Relaxed surfaces of Hf7N8 (P-1)

Miller indices refer to the conventional cell with roughly a = 5.5 Å, b = 5.5 Å, c = 6.4 Å, alpha = 90.0°, beta = 73.1°, gamma = 80.3°. A slab's termination, or an adsorbate's site, needn't be the most stable one. Unless it was free, the lattice is the bulk crystal's, which may come from another functional.

A (212) slab (35 Hf and 40 N atoms), relaxed in r2SCAN:
75
Lattice="7.11 0 0 -1.385 11.3879 0 0 0 24.2129" pbc="T T F"
N 4.308 8.551 7.408
N 1.639 2.893 7.611
Hf 3.731 3.473 7.592
N 5.718 4.434 7.647
N 2.922 5.687 7.595
N 0.075 7.086 7.606
N 1.451 9.947 7.57
Hf 2.054 0.733 7.701
N 4.136 1.352 7.661
Hf 0.749 4.886 7.684
Hf 2.231 7.853 7.731
Hf 3.66 10.693 7.717
N -1.353 11.216 7.698
Hf 4.998 6.46 7.776
Hf -0.681 9.189 7.758
N 3.634 3.552 9.656
N 2.166 0.677 9.821
N 0.774 4.958 9.772
N 2.134 7.78 9.811
N -0.56 9.253 9.839
Hf 1.576 9.95 9.839
N 3.606 10.74 9.812
Hf 7.082 0.005 9.884
Hf 4.329 1.482 9.923
Hf 1.447 2.812 9.88
Hf 5.768 4.158 9.9
Hf 2.943 5.67 9.897
N 5.054 6.316 9.861
Hf 0.009 7.096 9.91
N 6.441 2.088 9.971
Hf 0.877 4.935 12.008
Hf 2.225 0.69 12.126
N 4.313 1.329 12.095
N 1.401 2.791 12.122
N 5.827 4.283 12.091
N 2.916 5.745 12.118
Hf 5.004 6.384 12.087
N 0.071 7.094 12.105
Hf 2.212 7.902 12.107
Hf -0.633 9.231 12.106
N 1.49 9.965 12.056
Hf 3.631 10.561 12.106
N -1.337 11.368 12.108
Hf 6.352 2.139 12.205
N 4.354 8.498 12.157
N 0.788 4.986 14.242
Hf 4.286 1.404 14.316
Hf 1.461 2.917 14.313
Hf 5.781 4.262 14.333
Hf 2.9 5.592 14.29
Hf 0.147 7.07 14.329
Hf -1.275 11.367 14.303
N 2.175 0.759 14.352
N 6.454 2.116 14.441
N 5.062 6.397 14.391
N 2.237 7.723 14.401
Hf 4.267 8.512 14.374
N -0.706 9.209 14.374
N 3.709 10.682 14.402
N 3.594 3.522 14.557
Hf 2.23 0.614 16.437
Hf 6.479 2.188 16.529
Hf 5.175 6.342 16.511
N 0.086 7.246 16.515
Hf 2.183 7.769 16.495
Hf -0.585 9.273 16.455
Hf 3.612 10.609 16.482
N 4.307 1.387 16.618
N 1.511 2.64 16.566
Hf 3.497 3.601 16.621
N 5.59 4.182 16.602
N 3.093 5.722 16.552
N 4.392 8.515 16.643
N -1.341 11.376 16.607
N 1.536 9.911 16.805

A (11-2) slab (35 Hf and 40 N atoms), relaxed in r2SCAN:
75
Lattice="7.1046 0 0 -1.4064 11.4078 0 0 0 24.2071" pbc="T T F"
N -0.664 9.267 7.429
N 2.136 0.711 7.596
Hf 4.298 1.389 7.633
N 6.396 2.092 7.6
N 3.58 3.39 7.626
N 0.525 4.908 7.61
N 5.138 6.483 7.633
N 3.595 10.668 7.604
Hf 1.448 2.908 7.686
Hf 5.553 4.384 7.685
Hf 0.098 7.14 7.704
N 2.134 7.999 7.689
Hf 4.303 8.496 7.729
Hf 1.408 9.988 7.777
Hf -1.368 11.329 7.759
N 4.294 1.399 9.701
N 0.013 0.082 9.832
N 1.427 2.819 9.811
N 5.688 4.288 9.81
Hf 0.828 4.956 9.8
N 0.048 7.043 9.783
N 4.228 8.529 9.792
N 1.529 10.012 9.85
Hf 2.158 0.717 9.941
Hf 6.366 2.166 9.942
Hf 3.536 3.578 9.919
Hf 4.979 6.426 9.858
Hf 2.108 7.768 9.879
Hf 3.658 10.678 9.927
N 2.863 5.706 9.961
N 0.716 4.981 12.013
Hf 4.362 8.501 11.997
N 2.083 0.66 12.118
N 6.483 2.172 12.089
Hf 1.524 2.865 12.089
N 3.58 3.645 12.111
Hf 5.708 4.257 12.141
N 4.998 6.371 12.124
Hf 0.028 7.12 12.104
N 2.162 7.869 12.083
Hf 1.452 9.982 12.066
N 3.58 10.595 12.096
Hf 5.636 11.375 12.118
Hf 2.798 5.738 12.21
N -0.661 9.258 12.194
N 4.297 8.534 14.246
Hf 2.2 0.666 14.265
Hf 6.408 2.115 14.266
Hf 3.502 3.561 14.28
Hf 5.052 6.471 14.328
Hf 2.181 7.814 14.349
Hf 3.624 10.661 14.289
N 0.034 0.013 14.396
N 1.449 2.75 14.375
N 5.631 4.228 14.357
N 2.932 5.711 14.416
N 0.007 7.197 14.424
Hf -0.773 9.284 14.407
N 1.472 9.952 14.398
N 4.272 1.433 14.506
Hf 1.423 2.911 16.448
Hf 5.752 4.252 16.43
Hf 2.857 5.744 16.478
N 5.026 6.24 16.518
Hf -0.042 7.099 16.503
Hf 1.607 9.856 16.522
Hf -1.393 11.332 16.521
N 2.17 0.74 16.607
Hf 4.268 1.443 16.574
N 6.431 2.121 16.611
N 3.565 3.572 16.603
N 2.022 7.757 16.574
N -0.47 9.332 16.597
N 3.58 10.849 16.581
N 0.719 4.973 16.778

A (1-20) slab (35 Hf and 40 N atoms), relaxed in r2SCAN:
75
Lattice="6.3802 0 0 3.1777 12.7169 0 0 0 24.1745" pbc="T T F"
N 7.946 7.933 7.414
N 1.488 1.736 7.624
N 4.885 1.732 7.632
Hf 3.182 3.072 7.581
N 1.607 4.793 7.574
N 4.758 4.796 7.576
N 4.794 7.946 7.589
N 4.646 11.025 7.649
N 8.073 11.014 7.607
Hf 6.375 3.254 7.716
Hf 3.171 6.36 7.728
Hf 6.381 9.591 7.704
Hf 3.171 12.682 7.65
Hf 6.413 6.449 7.753
Hf 3.143 9.449 7.758
N 3.177 3.17 9.643
N 6.364 0.026 9.768
N 6.392 3.187 9.822
N 3.241 6.313 9.793
N 6.323 6.317 9.821
N 3.231 9.601 9.838
N 6.311 9.625 9.8
Hf 4.799 11.235 9.827
Hf 7.911 11.166 9.781
N 3.191 0.023 9.946
Hf 1.629 1.592 9.877
Hf 4.731 1.553 9.882
Hf 1.609 4.813 9.915
Hf 4.796 7.968 9.878
Hf 4.758 4.694 9.954
Hf 3.162 6.358 11.982
N 7.957 11.125 12.029
N 1.547 1.546 12.079
N 4.837 1.552 12.069
Hf 6.377 3.2 12.087
N 1.538 4.847 12.105
N 4.827 4.853 12.096
Hf 6.408 6.488 12.061
N 4.755 7.992 12.12
N 7.975 7.991 12.146
Hf 3.129 9.528 12.104
Hf 6.423 9.588 12.071
N 4.797 11.124 12.054
Hf 9.524 12.628 12.113
Hf 3.213 0.041 12.192
Hf 1.617 1.706 14.221
N 3.183 6.377 14.228
Hf 4.765 1.586 14.26
Hf 1.643 4.846 14.292
Hf 4.745 4.807 14.297
Hf 4.753 7.881 14.348
N 6.322 9.515 14.336
Hf 4.756 11.148 14.296
N 0.052 0.082 14.354
N 3.133 0.086 14.381
N 6.363 3.212 14.353
N 6.391 6.373 14.406
Hf 8.021 7.95 14.394
N 3.241 9.491 14.375
N 3.197 3.23 14.532
Hf 3.203 0.039 16.447
Hf 6.409 9.667 16.416
Hf 9.52 12.667 16.422
Hf 6.38 3.145 16.458
N 1.49 4.667 16.543
Hf 6.381 6.434 16.524
N 4.906 8.091 16.525
Hf 3.171 9.525 16.471
N 1.616 1.603 16.598
N 4.767 1.606 16.601
Hf 3.192 3.327 16.594
N 4.887 4.664 16.55
N 7.86 8.102 16.568
N 4.758 11.17 16.586
N 7.986 11.183 16.76

A (11-1) slab (28 Hf and 32 N atoms), relaxed in r2SCAN:
60
Lattice="7.1046 0 0 2.132 8.1642 0 0 0 27.1416" pbc="T T F"
N 5.173 6.442 7.6
Hf 7.057 7.169 7.84
N 2.101 7.681 7.966
N 4.309 0.886 8.132
Hf 2.053 0.037 8.175
N 1.45 2.104 8.64
Hf 6.407 1.469 8.674
Hf 3.575 2.712 9.022
N 5.705 3.478 9.075
Hf 7.879 4.064 9.284
Hf 5.005 5.493 9.436
N 2.854 4.797 9.471
N 7.147 6.145 9.686
Hf 2.097 6.823 9.98
N 4.17 7.58 10.155
N 6.489 0.839 10.64
Hf 1.518 1.476 10.908
N 3.59 2.251 11.046
Hf 5.718 2.855 11.328
N 7.849 3.586 11.286
Hf 2.849 4.255 11.72
N 5.015 4.906 11.761
Hf 7.114 5.619 12.053
N 2.163 6.312 12.182
Hf 4.365 6.951 12.28
Hf 6.428 0.201 12.736
N 6.423 7.634 12.685
N 1.452 0.758 12.983
Hf 3.504 1.528 13.134
N 5.647 2.199 13.374
N 2.947 3.644 13.768
Hf 5.091 4.315 14.008
N 7.142 5.085 14.159
Hf 2.166 5.642 14.406
N 4.303 6.374 14.457
Hf 6.361 7.056 14.861
N 8.563 7.695 14.96
Hf 1.48 0.224 15.089
N 3.579 0.937 15.38
Hf 5.745 1.588 15.422
Hf 2.876 2.988 15.813
N 0.745 2.257 15.856
N 5.004 3.592 16.096
Hf 7.076 4.367 16.234
N 2.105 5.004 16.501
N 6.556 6.427 16.987
Hf 8.629 7.184 17.162
N 3.579 7.863 17.455
Hf 3.589 0.35 17.705
N 5.741 1.046 17.67
Hf 0.715 1.779 17.858
N 2.89 2.365 18.066
Hf 5.019 3.131 18.12
N 7.144 3.739 18.501
Hf 2.188 4.374 18.468
N 4.285 4.957 19.01
Hf 6.541 5.806 18.967
N 8.625 6.326 19.175
Hf 3.669 6.838 19.301
N 5.553 7.565 19.542

A (1-10) slab (42 Hf and 48 N atoms), relaxed in r2SCAN:
90
Lattice="8.4236 0 0 2.4279 12.5273 0 0 0 25.3721" pbc="T T F"
Hf 8.096 0.045 7.599
N 7.051 1.75 8.006
N 8.925 11.413 8.019
N 7.544 5.022 8.077
N 8.167 8.192 8.123
Hf 6.053 3.672 8.489
Hf 6.665 6.863 8.463
Hf 7.249 9.977 8.505
Hf 5.287 0.635 8.638
N 5.332 8.728 8.623
N 4.132 2.462 8.654
N 6.037 11.81 8.842
N 4.808 5.557 8.873
Hf 2.434 1.179 9.306
Hf 4.311 10.514 9.261
Hf 3.131 4.214 9.389
Hf 3.743 7.433 9.379
N 2.994 12.427 9.591
N 1.291 3.026 9.704
N 1.926 6.147 9.677
N 2.488 9.223 9.7
Hf 8.562 4.852 9.869
Hf 9.12 7.983 9.911
Hf 7.862 1.78 10.039
Hf 9.738 11.088 10.081
N 6.736 3.652 10.486
N 7.318 6.632 10.465
N 7.93 9.896 10.486
N 6.059 0.395 10.553
Hf 5.486 5.432 11.016
Hf 6.61 11.711 11.028
N 2.93 0.995 11.358
N 3.609 4.243 11.392
N 4.202 7.258 11.381
N 4.769 10.496 11.363
Hf 3.534 12.341 11.817
Hf 1.854 2.864 11.922
Hf 3.062 9.134 11.889
Hf 2.372 6.065 11.964
N 9.611 7.897 12.129
N 8.412 1.645 12.196
N 9.028 4.753 12.196
N 10.219 10.989 12.246
Hf 6.602 0.385 12.72
Hf 7.282 3.431 12.652
Hf 7.871 6.664 12.693
Hf 8.441 9.681 12.679
N 6.094 5.355 13.126
N 5.473 2.172 13.177
N 6.701 8.448 13.243
N 7.284 11.591 13.176
Hf 3.606 0.953 13.45
Hf 5.516 10.279 13.408
Hf 4.827 7.21 13.483
Hf 4.355 4.004 13.555
N 2.531 2.822 14.014
N 3.12 5.848 14.01
N 3.687 9.086 13.991
N 4.279 12.101 13.98
Hf 1.279 4.633 14.344
Hf 2.403 10.912 14.356
N 7.825 3.421 14.819
N 7.148 0.165 14.887
N 8.383 6.448 14.886
N 8.994 9.712 14.907
Hf 6.023 2.037 15.334
Hf 6.574 5.256 15.291
Hf 7.192 8.361 15.461
Hf 7.751 11.492 15.503
N 4.17 0.791 15.669
N 5.4 7.121 15.672
N 5.963 10.197 15.695
N 4.894 3.917 15.781
Hf 4.146 8.911 15.993
Hf 4.757 12.13 15.983
Hf 3.027 2.638 16.066
Hf 3.578 5.831 16.111
N 1.852 4.535 16.53
N 3.081 10.787 16.499
N 1.329 1.355 16.718
Hf 8.597 3.181 16.734
N 2.556 7.616 16.749
Hf 7.831 0.145 16.883
Hf 9.063 6.367 16.867
Hf 9.648 9.481 16.909
N 8.145 8.152 17.249
N 8.768 11.322 17.295
N 6.833 2.067 17.366
N 7.387 4.931 17.353
Hf 5.789 3.772 17.773

A (101) slab (21 Hf and 24 N atoms), relaxed in r2SCAN:
45
Lattice="5.5187 0 0 -0.9245 7.0496 0 0 0 28.4661" pbc="T T F"
N 5.273 1.608 7.606
Hf 4.349 3.416 7.854
N 3.534 5.45 8.166
Hf 3.761 0.385 8.428
N 2.741 2.56 8.69
Hf 1.86 4.571 9.212
Hf 0.925 1.569 9.348
N 0.984 6.605 9.269
N -0.105 3.612 9.62
Hf 4.721 5.657 10.121
N 4.602 0.618 10.351
Hf 3.648 2.68 10.81
N 2.839 4.718 11.028
Hf 1.84 6.682 11.374
N 1.895 1.639 11.556
N -0.038 5.879 12.188
Hf -0.001 0.884 12.382
N 4.56 2.797 12.819
Hf 3.704 4.798 13.048
N 2.794 6.893 13.367
Hf 2.704 1.859 13.721
N 1.924 3.907 14.038
Hf 0.934 5.931 14.233
N 0.869 0.906 14.428
Hf 0.089 2.953 14.746
N 4.594 4.969 15.099
Hf 4.608 0.015 15.419
N 3.753 2.015 15.647
Hf 2.795 3.928 16.084
N 1.907 5.983 16.278
N 0.898 3.174 16.91
Hf 0.029 5.18 17.092
N 5.473 0.095 17.438
Hf 4.664 2.132 17.656
N 3.71 4.194 18.115
Hf 2.667 6.205 18.345
N 2.899 1.201 18.846
Hf 1.869 3.244 19.118
N 0.885 5.257 19.197
Hf 0.934 0.241 19.254
N 0.052 2.253 19.776
Hf 4.551 4.427 20.038
N 3.853 6.412 20.3
Hf 3.963 1.396 20.612
N 3.039 3.205 20.86

A (1-10) slab (21 Hf and 24 N atoms), relaxed in r2SCAN with the first 18 atoms held:
45
Lattice="6.3802 0 0 -1.6027 8.2697 0 0 0 24.9413" pbc="T T F"
N 1.525 5.912 10.527
N 4.849 5.904 10.502
Hf -0.003 4.302 10.957
N 1.526 2.699 11.412
N 4.849 2.691 11.388
Hf -0.023 1.161 11.897
Hf 3.212 1.278 11.894
N 3.175 7.946 12.17
N 0.012 7.972 12.249
Hf 4.738 6.427 12.698
Hf 1.633 6.478 12.674
N -0.02 4.933 13.123
N 3.197 4.959 13.202
Hf 4.762 3.357 13.478
Hf 1.617 3.474 13.475
N 0.068 1.936 13.96
N 3.125 1.943 13.984
Hf 1.597 0.333 14.415
Hf 4.783 7.986 7.59
N 3.3 6.64 7.967
N -0.128 6.659 7.999
Hf 1.604 5.267 8.504
Hf 4.746 5.125 8.581
N 3.161 3.651 8.667
N 0.016 3.722 8.806
Hf 4.742 2.213 9.313
Hf 1.625 2.289 9.29
N -0.025 0.607 9.582
N 3.201 0.689 9.711
Hf 3.134 7.382 10.036
Hf 0.028 7.491 10.074
N 1.511 7.001 14.91
N 4.855 6.987 14.901
Hf 3.191 5.513 15.448
Hf -0.001 5.468 15.528
N 1.602 3.944 15.697
N 4.781 3.952 15.673
Hf -0.049 2.4 16.002
Hf 3.216 2.425 16.005
N 1.584 1.026 16.529
N 4.784 1.118 16.761
Hf 1.619 7.714 16.909
Hf 4.761 7.708 16.901
N 3.182 6.464 17.239
N -0.004 6.486 17.293
